Relaxed structures: amorphous SiO2/HfO2 with an oxide layer of 75% W and 25% Ti

Each slab has the added oxide between SiO2 below and HfO2 above. Learned potentials melted, quenched and relaxed it. DFT then relaxed only its middle, for up to 12 steps.

A slab (Hf24O118Si24Ti2W6), relaxed in r2SCAN:
174
Lattice="10.5 0 0 0 10.5 0 0 0 30" pbc="T T F"
O 8.543 4.627 5.129
O 1.223 1.496 5.161
O 0.797 4.043 5.153
O 10.306 6.548 5.151
O 3.434 2.932 5.445
O 5.775 4.204 5.39
O 0.224 9.252 5.489
Si 10.056 5 5.634
Si 1.808 2.898 5.769
Si 1.114 0.074 5.942
Si 7.151 4.893 5.953
O 6.842 6.506 5.986
O 2.092 7.518 5.982
Si 0.482 7.724 6.034
O 2.669 10.062 5.995
Si 4.738 3.371 6.348
O 4.549 8.046 6.291
Si 3.081 8.616 6.629
Si 5.918 7.465 6.923
O 5.706 2.26 7.118
O 0.391 0.531 7.31
O 10.038 4.964 7.265
O 1.788 3.089 7.407
O 7.397 4.171 7.4
O 6.677 8.809 7.404
O 8.363 1.619 7.495
O 4.088 4.281 7.544
O 0.072 7.45 7.609
Si 7.131 2.637 7.885
Si 9.507 0.617 8.117
O 5.611 6.534 8.215
O 2.691 8.867 8.195
O 8.942 9.605 8.222
Si 2.647 4.184 8.279
O 1.87 5.605 8.269
Si 0.286 5.98 8.29
Si 7.537 9.067 8.75
O 4.077 0.675 8.955
Si 3.093 9.893 9.365
O 6.875 2.594 9.494
O 6.725 10.243 9.504
O 9.832 1.073 9.597
Si 6.509 6.502 9.624
O 7.583 7.73 9.613
O 10.104 5.945 9.728
O 2.636 3.799 9.881
O 7.507 5.25 9.933
Si 5.244 0.12 10.009
O 1.752 10.297 10.151
O 4.316 9.294 10.316
O 9.55 3.505 10.35
Si 9.012 5.026 10.496
Si 9.659 1.982 10.888
O 5.524 6.714 10.858
Si 6.77 2.229 11.087
O 5.572 1.126 11.229
Si 2.584 4.431 11.394
O 3.081 5.98 11.352
O 8.226 1.677 11.603
Si 1.314 0.139 11.682
O 0.47 1.546 11.772
Si 4.389 6.686 11.991
O 6.351 3.434 12.076
O 1.119 4.445 12.128
O 9.12 5.401 12.061
O 3.644 3.611 12.318
O 0.379 9.468 12.296
O 2.748 0.111 12.489
O 4.006 8.127 12.571
Si 0.006 5.346 12.917
O 0.57 6.821 13.149
O 4.982 5.749 13.204
Ti 5.12 3.974 13.321
Si 3.324 9.354 13.351
Ti 0.338 8.497 13.842
O 8.89 8.226 14.125
O 10.016 4.674 14.343
O 2.115 8.826 14.259
O 4.449 9.843 14.444
O 6.903 3.973 14.802
O 4.208 3.289 14.924
O 10.431 10.257 14.982
O 9.016 2.369 15.172
O 7.661 10.214 15.309
W 8.522 4.292 15.43
O 6.104 8.078 15.42
O 8.129 6.163 15.639
W 7.872 7.993 15.588
W 9.099 0.641 15.738
O 0.613 7.429 15.778
O 3.679 7.421 16.106
W 4.285 9.183 16.194
O 4.092 0.799 16.422
W 4.027 2.558 16.55
W 1.893 7.326 16.949
O 8.663 8.506 17.099
O 2.642 9.303 17.133
O 8.8 4.108 17.156
O 2.556 3.018 17.416
O 2.026 5.622 17.362
O 5.488 9.415 17.425
O 9.23 0.565 17.491
O 5.33 3.189 17.56
O 1.05 7.85 18.5
O 0.249 2.869 19.051
Hf 1.899 4.214 19.124
O 3.877 7.996 19.148
Hf 8.87 9.536 19.102
O 7.195 0.181 19.183
O 7.426 2.926 19.208
O 3.901 5.021 19.245
O 0.235 5.393 19.186
O 7.373 5.463 19.165
O 7.244 8.216 19.213
O 3.852 0.127 19.259
O 0.413 10.344 19.284
Hf 5.798 4.188 19.402
Hf 9.098 4.06 19.453
Hf 2.216 9.359 19.471
Hf 5.561 9.285 19.576
O 2.292 2.621 20.403
O 9.325 7.938 20.431
Hf 0.344 1.447 20.568
O 5.421 2.633 20.633
Hf 3.86 6.611 20.648
Hf 7.36 1.517 20.667
Hf 0.385 6.721 20.691
Hf 7.415 6.81 20.657
Hf 3.831 1.417 20.771
O 2.062 7.904 20.902
O 9.034 0.136 20.993
O 9.154 2.639 20.958
O 2.07 5.329 21.039
O 5.567 7.828 21.007
O 5.665 5.349 21.124
O 9.088 5.406 21.147
O 2.1 0.146 21.171
O 5.609 0.111 21.187
O 0.34 1.26 22.792
O 3.847 1.257 22.787
O 7.352 1.257 22.787
O 0.35 6.512 22.801
O 3.856 6.512 22.792
O 7.351 6.51 22.796
O 0.347 3.986 22.99
O 3.851 3.983 22.978
O 7.35 3.982 22.987
O 0.345 9.232 22.993
O 3.846 9.232 22.986
O 7.35 9.229 22.988
Hf 2.101 5.102 23.276
Hf 5.601 5.101 23.275
Hf 9.098 5.102 23.282
Hf 2.096 10.349 23.275
Hf 5.599 10.345 23.269
Hf 9.096 10.349 23.276
Hf 0.346 2.514 24.377
Hf 3.849 2.514 24.369
Hf 7.347 2.509 24.373
Hf 0.348 7.765 24.386
Hf 3.849 7.763 24.379
Hf 7.348 7.762 24.383
O 2.096 1.222 24.743
O 5.599 1.218 24.738
O 9.094 1.219 24.75
O 2.102 3.662 24.798
O 5.595 3.66 24.799
O 9.096 3.661 24.806
O 2.107 6.47 24.751
O 5.599 6.467 24.752
O 9.097 6.469 24.758
O 2.098 8.913 24.806
O 5.598 8.911 24.802
O 9.096 8.913 24.811

A slab (Hf24O118Si24Ti2W6), relaxed in r2SCAN:
174
Lattice="10.5 0 0 0 10.5 0 0 0 30" pbc="T T F"
O 4.267 8.167 5.04
O 5.078 5.465 5.093
O 4.216 2.88 5.168
O 3.462 0.288 5.282
O 9.48 2.924 5.48
O 6.843 3.628 5.532
O 1.594 2.156 5.562
Si 5.203 6.975 5.719
O 1.657 8.867 5.678
Si 3.172 1.799 5.839
Si 5.261 3.991 5.793
O 6.788 7.422 5.821
Si 3.259 9.254 5.79
O 10.28 0.239 5.915
O 8.656 5.58 6.002
Si 0.085 1.847 6.111
Si 8.335 3.964 6.106
O 9.494 8.159 6.051
Si 0.212 9.227 6.402
Si 8.275 7.118 6.483
O 4.516 6.729 7.158
O 3.427 1.845 7.45
O 4.916 3.97 7.405
O 3.715 9.208 7.36
O 0.013 2.103 7.712
O 8.313 3.641 7.687
O 0.502 9.185 8.02
O 8.092 7.309 8.103
Si 3.869 7.798 8.158
Si 4.4 2.756 8.378
Si 9.313 2.744 8.581
O 2.362 7.375 8.586
O 5.733 1.923 8.773
O 8.369 1.576 9.216
Si 1.068 8.165 9.152
O 10.359 7.135 9.458
O 4.764 7.7 9.511
O 3.562 3.294 9.642
Si 8.751 7.332 9.569
O 10.031 3.669 9.681
Si 6.904 1.851 9.865
O 8.131 6.1 10.419
O 8.415 8.695 10.428
O 1.491 8.927 10.524
O 7.051 3.239 10.71
O 6.497 0.696 10.908
Si 3.08 2.837 11.124
Si 4.741 7.606 11.132
Si 0.028 3.719 11.204
O 3.495 1.278 11.267
O 1.474 3 11.332
O 4.289 9.095 11.539
O 0.126 5.266 11.7
O 3.761 6.449 11.738
O 6.172 7.18 11.761
Si 7.554 6.356 11.914
Si 8.654 8.967 12.04
O 9.349 3.062 12.121
Si 1.133 9.14 12.104
Si 7.742 3.354 12.186
O 3.868 3.806 12.171
O 10.105 9.679 12.167
Si 3.775 10.472 12.204
Si 6.561 0.657 12.534
O 7.459 4.905 12.644
O 8.588 7.417 12.671
O 7.568 9.905 12.793
O 2.272 10.108 12.773
Si 3.677 5.27 12.861
O 1.114 7.75 12.944
O 5.055 0.436 13.119
O 7.114 2.114 13.053
Ti 0.598 6.046 13.233
O 2.163 5.282 13.459
O 4.636 5.465 14.162
O 10.128 5.254 14.678
O 4.276 8.797 14.76
O 10.11 9.511 14.858
O 7.925 3.82 15.187
O 2.198 2.854 15.266
O 5.44 3.281 15.723
Ti 4.44 4.84 15.886
O 3.976 0.798 16.085
O 7.063 1.021 16.17
W 9.19 4.76 16.15
O 2.638 5.477 16.179
W 3.729 9.466 16.225
O 0.227 7.229 16.264
W 0.446 9.053 16.257
O 1.838 10.402 16.282
W 7.002 2.677 16.52
W 2.409 1.88 16.654
O 8.2 6.01 16.722
O 2.362 8.121 16.756
O 8.909 3.083 17.201
O 5.112 5.685 17.273
W 1.646 6.327 17.431
O 4.938 9.143 17.45
O 0.853 2.055 17.572
O 0.188 5.117 17.557
O 9.981 9.603 17.623
O 3.532 2.849 17.691
O 6.37 2.931 18.197
O 2.566 5.475 18.775
O 0.971 7.366 18.942
Hf 9.929 2.459 19.114
O 3.447 0.501 19.216
O 5.989 0.579 19.323
O 8.702 0.724 19.281
Hf 4.839 6.099 19.282
O 6.162 7.712 19.255
O 3.622 7.76 19.317
Hf 4.753 2.216 19.372
O 8.775 4.259 19.401
O 9.047 7.634 19.562
Hf 4.966 9.36 19.607
Hf 9.98 9.598 19.701
O 4.38 4.157 19.804
Hf 10.108 5.801 19.802
O 0.774 3.76 19.931
O 0.586 0.948 19.955
O 6.382 5.748 20.662
Hf 7.394 0.713 20.831
Hf 2.52 4.33 20.758
Hf 2.27 7.602 20.805
Hf 7.462 7.606 20.808
Hf 2.282 0.498 20.851
O 6.218 2.481 20.929
Hf 7.479 4.066 20.924
O 1.085 9.232 20.878
O 1.093 5.963 21.134
O 6.358 9.372 21.121
O 3.258 2.347 21.155
O 8.827 2.409 21.275
O 3.654 6.048 21.294
O 3.615 9.399 21.305
O 8.819 9.52 21.319
O 8.824 5.868 21.381
O 2.423 0.674 22.964
O 7.673 0.671 22.964
O 2.423 4.172 22.965
O 7.671 4.173 22.966
O 2.423 7.673 22.963
O 7.673 7.669 22.963
O 4.951 0.673 23.165
O 10.203 0.67 23.164
O 4.951 4.176 23.164
O 10.201 4.168 23.165
O 4.952 7.674 23.162
O 10.202 7.671 23.161
Hf 3.84 2.424 23.448
Hf 9.09 2.419 23.45
Hf 3.84 5.925 23.449
Hf 9.091 5.92 23.448
Hf 3.84 9.422 23.449
Hf 9.091 9.421 23.448
Hf 1.179 0.669 24.551
Hf 6.426 0.672 24.551
Hf 1.177 4.168 24.551
Hf 6.425 4.173 24.552
Hf 1.176 7.669 24.55
Hf 6.428 7.671 24.55
O 2.474 2.421 24.922
O 7.721 2.421 24.92
O 2.474 5.923 24.922
O 7.725 5.924 24.923
O 2.474 9.421 24.922
O 7.723 9.424 24.92
O 0.033 2.418 24.976
O 5.28 2.425 24.977
O 0.034 5.919 24.973
O 5.283 5.926 24.976
O 0.033 9.419 24.975
O 5.282 9.422 24.975

A slab (Hf24O118Si24Ti2W6), relaxed in r2SCAN:
174
Lattice="10.5 0 0 0 10.5 0 0 0 30" pbc="T T F"
O 6.141 0.869 5.102
O 4.824 8.987 5.223
O 6.362 3.542 5.329
O 5.346 5.989 5.281
O 8.602 1.873 5.389
O 3.577 0.885 5.723
Si 7.016 2.098 5.729
Si 4.957 0.007 5.831
O 0.947 1.643 5.863
O 10.083 3.88 5.852
O 9.335 6.486 5.913
Si 5.143 7.518 5.891
O 1.465 5.712 5.957
Si 9.977 2.309 6.198
Si 5.979 4.816 6.259
Si 10.425 5.354 6.409
O 6.708 7.78 6.371
Si 2.174 0.802 6.543
O 1.809 9.721 6.515
Si 7.979 6.825 6.789
O 3.753 7.246 6.754
O 7.331 5.355 6.978
Si 2.366 6.455 7.108
O 6.782 2.084 7.342
O 5.356 10.391 7.428
O 5.014 4.557 7.539
O 9.706 1.882 7.745
O 1.222 7.476 7.653
Si 1.21 9.049 7.863
O 10.347 5.186 8.024
O 2.41 1.189 8.139
O 8.545 7.534 8.109
O 10.334 9.829 8.138
Si 6.513 0.741 8.199
O 2.702 5.34 8.235
O 7.905 10.429 8.218
Si 9.359 0.531 8.579
Si 4.13 4.897 8.856
O 6.346 6.844 9.1
O 2.211 9.299 9.119
Si 2.585 0.318 9.522
Si 7.895 7.103 9.526
Si 10.133 5.317 9.631
O 6.218 1.306 9.655
O 4.373 3.695 9.907
O 8.541 5.65 9.876
O 4.061 6.142 9.926
O 9.458 0.877 10.162
O 3.996 0.29 10.27
O 0.3 3.974 10.251
Si 5.362 6.873 10.363
O 1.522 0.897 10.561
O 0.18 6.483 10.687
O 7.805 8.276 10.702
Si 5.338 0.896 10.923
O 5.14 8.365 10.881
Si 0.106 0.959 11.304
Si 4.156 3.494 11.532
O 6.233 6.157 11.541
O 2.576 3.217 11.639
Si 6.524 8.805 11.623
Si 1.029 3.621 11.676
O 6.292 10.386 11.79
O 4.932 2.114 11.878
O 0.163 2.331 12.186
Si 0.132 6.271 12.327
O 10.462 10.191 12.281
O 7.556 2.28 12.596
O 4.666 4.613 12.576
O 1.045 4.952 12.601
O 0.68 7.676 12.93
O 9.272 5.86 13.142
O 6.499 8.108 13.106
W 5.892 5.926 13.388
Si 0.002 9.062 13.404
O 8.998 8.8 13.904
O 6.836 4.44 14.018
W 7.125 2.121 14.235
O 4.579 6.502 14.275
O 7.308 0.332 14.577
O 5.361 2.325 14.736
Ti 7.374 8.965 14.671
O 0.852 9.634 14.693
Hf 8.674 5.006 14.841
O 7.257 6.654 14.933
O 8.378 2.958 15.239
O 0.09 4.347 15.364
O 5.515 8.762 15.633
O 3.574 0.325 15.663
O 2.426 5.627 15.848
O 2.459 2.814 16.218
O 2.834 8.294 16.239
Hf 4.378 2.034 16.432
O 7.924 8.725 16.404
W 1.502 4.343 16.453
W 0.777 9.41 16.529
W 4.167 9.379 16.598
O 8.686 5.719 16.838
Ti 7.373 7.096 16.833
O 0.135 7.861 16.917
O 5.417 3.763 17.078
O 9.975 10.489 17.069
O 5.585 0.651 17.204
O 5.679 6.415 17.25
O 2.056 10.117 17.677
O 3.204 4.465 18.114
O 0.685 4.869 18.083
W 4.943 5.075 18.205
O 4.613 9.176 18.444
O 0.507 1.933 18.716
O 7.807 7.241 18.729
O 7.493 2.005 18.847
Hf 9.432 6.02 18.761
O 3.853 1.715 18.875
Hf 9.32 0.939 19.002
O 3.937 6.597 19.106
Hf 5.979 0.514 19.189
O 0.61 7.027 19.285
O 7.772 9.973 19.332
Hf 1.949 0.769 19.376
Hf 2.168 5.705 19.487
O 5.618 4.35 19.729
O 8.695 4.642 19.874
O 0.091 10.131 19.875
Hf 4.173 8.272 20.422
O 2.523 9.503 20.359
Hf 7.63 3.119 20.534
Hf 7.432 8.32 20.521
Hf 3.933 2.946 20.588
Hf 0.736 8.445 20.67
O 5.678 9.637 20.68
O 2.622 4.382 20.757
O 9.065 1.807 20.901
O 5.817 1.939 20.908
O 5.877 7.121 20.99
O 9.285 7.495 20.968
O 2.479 1.699 21.073
O 2.378 7.105 21.061
O 0.586 3.058 22.678
O 4.079 3.061 22.677
O 7.587 3.057 22.675
O 0.584 8.307 22.674
O 4.079 8.31 22.673
O 7.587 8.308 22.671
O 0.589 0.531 22.868
O 4.087 0.535 22.867
O 7.588 0.533 22.869
O 0.59 5.78 22.869
O 4.087 5.784 22.868
O 7.589 5.782 22.863
Hf 5.839 1.65 23.16
Hf 9.339 1.649 23.161
Hf 2.337 1.652 23.161
Hf 2.337 6.901 23.16
Hf 5.839 6.899 23.155
Hf 9.34 6.899 23.156
Hf 0.589 4.314 24.262
Hf 4.087 4.317 24.26
Hf 7.59 4.316 24.256
Hf 0.588 9.563 24.258
Hf 4.087 9.566 24.258
Hf 7.588 9.562 24.256
O 2.337 3.025 24.633
O 5.837 3.025 24.628
O 9.338 3.022 24.631
O 2.335 8.274 24.629
O 5.838 8.273 24.623
O 9.337 8.271 24.626
O 2.339 0.216 24.687
O 5.838 0.214 24.686
O 9.339 0.212 24.688
O 2.34 5.467 24.689
O 5.841 5.465 24.683
O 9.337 5.465 24.685

A slab (Hf24O118Si24Ti2W6), relaxed in r2SCAN:
174
Lattice="10.5 0 0 0 10.5 0 0 0 30" pbc="T T F"
O 1.266 4.502 5.063
O 9.204 5.132 5.24
O 0.423 7.21 5.172
O 2.024 1.841 5.389
O 6.231 4.824 5.428
O 7.524 7.031 5.497
O 1.295 9.807 5.457
Si 0.225 5.643 5.628
O 9.134 9.117 5.611
O 6.347 9.361 5.578
O 3.734 3.728 5.772
Si 7.704 5.474 5.835
Si 2.143 3.384 5.892
Si 0.193 8.676 5.897
O 3.873 10.435 5.98
Si 2.305 0.413 6.122
Si 7.675 8.526 6.058
Si 4.957 4.532 6.457
Si 5.14 9.681 6.653
O 4.251 5.845 7.095
O 0.579 5.734 7.222
O 1.551 3.405 7.434
O 7.866 5.01 7.383
O 4.654 8.32 7.393
O 0.396 8.59 7.488
O 2.048 0.667 7.706
O 5.615 3.677 7.673
O 7.579 8.41 7.684
O 5.914 10.472 7.855
O 7.849 2.363 8.123
Si 7.139 3.821 8.203
Si 4.088 7.032 8.182
Si 1.022 4.642 8.346
O 2.556 7.418 8.533
Si 7.001 9.549 8.678
Si 1.189 8.236 8.836
O 8.291 10.457 9.054
Si 2.027 0.599 9.309
O 10.218 4.702 9.342
O 2.232 4.897 9.419
Si 7.967 1.477 9.476
O 4.855 6.564 9.55
O 7.247 4.198 9.744
O 0.142 7.376 9.697
O 1.582 9.575 9.655
O 3.469 1.026 9.947
O 6.274 8.895 9.952
O 1.023 1.612 10.103
O 6.62 1.373 10.394
Si 10.149 6.008 10.365
O 9.046 2.098 10.475
O 8.612 6.191 10.845
Si 2.157 4.941 11.061
Si 7.597 4.945 11.111
Si 4.924 6.237 11.153
Si 5.599 9.005 11.422
Si 3.73 0.709 11.537
O 0.772 5.677 11.503
O 4.119 9.647 11.47
O 6.11 5.245 11.643
O 3.48 5.682 11.612
Si 1.3 2.067 11.656
O 2.124 3.456 11.666
Si 6.477 1.051 11.995
Si 8.944 2.503 12.031
O 5.355 7.54 12
O 8.454 4.038 12.144
O 4.942 1.542 12.248
O 2.321 0.979 12.306
O 6.561 9.96 12.297
O 10.449 2.227 12.552
O 7.745 1.692 12.772
O 9.046 8.509 12.884
O 7.83 6.237 14.281
O 0.052 6.583 14.278
W 9.027 7.643 14.337
O 3.978 10.136 14.478
O 5.356 4.946 15.145
O 2.394 5.589 15.124
O 6.421 1.167 15.283
O 1.522 0.651 15.467
O 9.294 1.062 15.631
Ti 7.134 5.152 15.604
O 7.948 8.649 15.569
O 7.886 3.495 15.685
O 10.25 8.415 15.746
Ti 1.15 6.917 15.752
W 2.939 10.066 15.816
O 0.543 3.384 15.949
W 3.757 4.835 16.035
O 2.414 8.319 15.971
W 7.645 1.749 16.292
O 3.471 3.193 16.401
W 0.359 1.83 16.612
W 9.013 9.155 17.095
O 7.249 5.9 17.175
O 3.849 0.115 17.262
O 0.519 6.294 17.272
O 7.748 10.449 17.442
O 3.884 5.774 17.524
O 10.471 10.066 17.629
O 1.633 1.628 17.938
O 6.818 2.16 17.876
O 9.64 2.051 17.989
O 8.726 7.961 18.381
Hf 7.201 6.143 19.211
O 5.477 7.256 19.242
Hf 3.761 0.508 19.327
O 2.045 4.677 19.29
O 5.688 4.749 19.317
O 9.098 5.172 19.325
Hf 0.535 6.055 19.263
O 2.238 7.191 19.323
O 2.044 9.856 19.304
O 5.593 9.934 19.261
Hf 7.098 0.811 19.421
Hf 0.473 0.78 19.474
Hf 3.876 6.009 19.626
O 9.017 0.034 19.716
O 5.184 1.841 19.982
O 2.487 1.721 20.333
O 0.107 7.625 20.548
O 7.591 2.45 20.585
O 0.083 2.474 20.565
O 7.496 7.592 20.7
Hf 5.769 3.507 20.84
Hf 9.078 3.801 20.821
Hf 2.08 8.587 20.823
Hf 5.584 8.621 20.809
Hf 1.921 3.486 20.863
Hf 9.043 8.905 20.871
O 3.849 4.528 21.218
O 3.869 7.402 21.175
O 3.841 9.958 21.201
O 0.354 4.914 21.302
O 7.328 4.907 21.305
O 0.42 10.065 21.322
O 7.185 10.079 21.336
O 5.585 3.649 22.954
O 2.081 3.658 22.951
O 9.081 3.653 22.951
O 2.076 8.904 22.95
O 5.582 8.9 22.956
O 9.073 8.903 22.954
O 2.079 6.18 23.136
O 5.578 6.174 23.144
O 9.076 6.178 23.14
O 2.082 0.928 23.152
O 5.582 0.925 23.159
O 9.079 0.928 23.154
Hf 0.328 5.063 23.429
Hf 3.827 5.061 23.434
Hf 7.328 5.059 23.434
Hf 0.328 10.314 23.44
Hf 3.829 10.314 23.446
Hf 7.33 10.311 23.447
Hf 2.082 2.399 24.536
Hf 5.583 2.396 24.541
Hf 9.083 2.399 24.538
Hf 2.078 7.644 24.53
Hf 5.58 7.641 24.534
Hf 9.078 7.642 24.533
O 0.33 3.688 24.902
O 3.829 3.687 24.906
O 7.333 3.686 24.909
O 0.324 8.933 24.905
O 3.824 8.932 24.908
O 7.327 8.93 24.914
O 0.333 1.248 24.967
O 3.831 1.248 24.973
O 7.333 1.246 24.975
O 0.329 6.492 24.956
O 3.826 6.492 24.96
O 7.328 6.49 24.961

A slab (Hf24O118Si24Ti2W6), relaxed in r2SCAN:
174
Lattice="10.5 0 0 0 10.5 0 0 0 30" pbc="T T F"
O 4.432 2.27 5.084
O 1.666 3.479 5.201
O 6.175 0.134 5.37
O 9.395 3.806 5.428
O 7.003 2.709 5.502
Si 5.783 1.675 5.811
Si 3.135 2.977 5.817
O 8.606 9.774 5.753
O 7.207 5.324 6.044
O 6.801 7.912 6.026
O 0.163 8.031 6.076
Si 0.353 3.848 6.153
Si 7.929 3.869 6.155
Si 7.053 9.508 6.196
O 0.58 0.2 6.31
O 3.737 4.37 6.382
O 2.503 6.864 6.529
Si 10.016 9.482 6.493
O 2.725 1.775 6.823
O 0.433 5.36 6.769
Si 6.63 6.561 6.931
Si 0.928 6.899 6.982
Si 3.577 5.791 7.128
O 5.041 6.431 7.22
Si 1.262 1.297 7.312
O 0.365 2.667 7.299
O 5.627 1.62 7.446
O 8.175 3.65 7.741
O 6.676 9.743 7.769
O 9.646 9.429 8.061
O 7.392 6.573 8.376
Si 6.426 0.661 8.504
O 0.65 7.372 8.537
O 2.892 5.455 8.56
O 1.536 0.612 8.741
O 7.923 1.244 8.766
Si 8.001 2.858 9.15
Si 10.18 8.424 9.246
O 5.483 0.513 9.778
O 6.56 3.288 9.773
Si 7.58 6.943 9.931
Si 3.412 5.911 10.028
O 9.025 7.654 10.069
Si 1.509 0.053 10.234
O 9.048 3.213 10.349
O 4.794 5.105 10.257
O 3.83 7.47 10.255
O 0.705 9.151 10.273
O 6.423 7.927 10.425
O 2.999 0.215 10.729
Si 6.174 4.489 10.79
O 7.387 5.57 10.788
O 2.227 5.581 11.045
Si 4.563 0.326 11.075
Si 5.039 7.935 11.251
O 0.604 0.827 11.36
O 8.451 10.151 11.375
O 0.736 3.474 11.598
O 4.886 9.434 11.756
Si 9.642 3.435 11.873
O 4.849 1.496 12.126
Si 1.901 4.449 12.141
O 3.217 3.532 12.239
O 5.888 3.889 12.271
W 9.646 0.339 12.365
O 5.1 7.044 12.61
O 9.136 2.064 12.717
Si 4.629 2.972 12.71
O 9.344 4.604 12.919
O 1.463 5.185 13.507
O 10.018 9.69 13.666
O 7.416 7.54 13.933
O 9.916 6.884 14.107
O 4.535 2.886 14.326
O 5.097 9.196 14.318
W 5.67 7.61 14.365
W 10.392 5.149 14.584
O 2.274 8.812 14.61
Ti 8.907 8.295 14.787
O 0.515 3.281 14.859
O 4.835 5.942 14.941
O 7.835 9.869 14.983
O 3.657 0.485 15.522
O 8.845 4.605 15.582
O 1.177 0.843 15.802
O 9.227 1.545 15.787
W 4.487 1.97 15.917
Si 0.208 2.159 15.981
O 0.571 5.844 16.127
W 1.988 9.664 16.052
Ti 7.828 0.54 16.277
O 6.106 1.35 16.27
O 5.892 7.649 16.335
O 8.708 7.697 16.47
O 5.167 3.955 16.612
O 0.506 8.783 16.675
W 5.194 5.712 16.753
Si 8.297 4.576 17.114
O 7.092 5.679 17.196
O 3.397 2.394 17.269
O 0.329 2.806 17.436
O 3.576 6.171 17.369
O 3.031 9.02 17.395
O 7.675 3.173 17.588
Hf 10.395 7.054 17.668
O 7.872 9.969 17.717
O 9.41 5.18 18.156
Hf 7.148 8.152 18.16
O 5.496 6.486 18.786
O 5.321 8.939 18.796
O 1.55 6.843 18.898
Hf 3.684 7.713 18.873
O 5.379 1.187 18.987
O 8.823 7.377 19.043
O 1.826 1.133 19.068
O 8.902 1.639 19.308
Hf 3.573 2.312 19.302
Hf 6.967 2.537 19.353
Hf 0.288 2.586 19.38
O 5.067 3.647 19.686
O 2.203 3.718 19.717
O 0.028 9.455 20.113
O 7.407 4.27 20.246
O 7.264 9.343 20.231
O 3.368 9.146 20.35
O 10.383 4.276 20.397
Hf 8.879 5.74 20.368
Hf 5.405 10.256 20.395
Hf 5.579 5.394 20.509
Hf 1.633 5.507 20.476
Hf 8.88 10.497 20.51
Hf 1.728 10.332 20.572
O 3.619 6.326 20.734
O 3.632 1.208 21
O 7.008 1.278 21.015
O 7.101 6.62 21.044
O 0.196 1.34 21.072
O 0.07 6.664 21.079
O 1.847 0.117 22.633
O 5.349 0.121 22.633
O 8.855 0.117 22.634
O 1.846 5.367 22.634
O 5.345 5.369 22.632
O 8.855 5.368 22.634
O 1.847 2.645 22.829
O 5.344 2.648 22.826
O 8.845 2.645 22.831
O 1.843 7.895 22.833
O 5.343 7.896 22.83
O 8.841 7.894 22.832
Hf 0.096 1.532 23.117
Hf 3.595 1.533 23.117
Hf 7.093 1.535 23.118
Hf 0.093 6.782 23.12
Hf 3.593 6.784 23.119
Hf 7.092 6.784 23.12
Hf 1.847 4.118 24.218
Hf 5.344 4.119 24.217
Hf 8.848 4.119 24.218
Hf 1.845 9.369 24.219
Hf 5.344 9.37 24.218
Hf 8.845 9.368 24.219
O 0.096 0.162 24.591
O 3.594 0.164 24.59
O 7.096 0.164 24.588
O 0.096 2.972 24.641
O 3.596 2.973 24.643
O 7.092 2.974 24.642
O 0.097 5.413 24.593
O 3.594 5.415 24.591
O 7.096 5.413 24.589
O 0.092 8.222 24.643
O 3.595 8.224 24.644
O 7.09 8.223 24.646
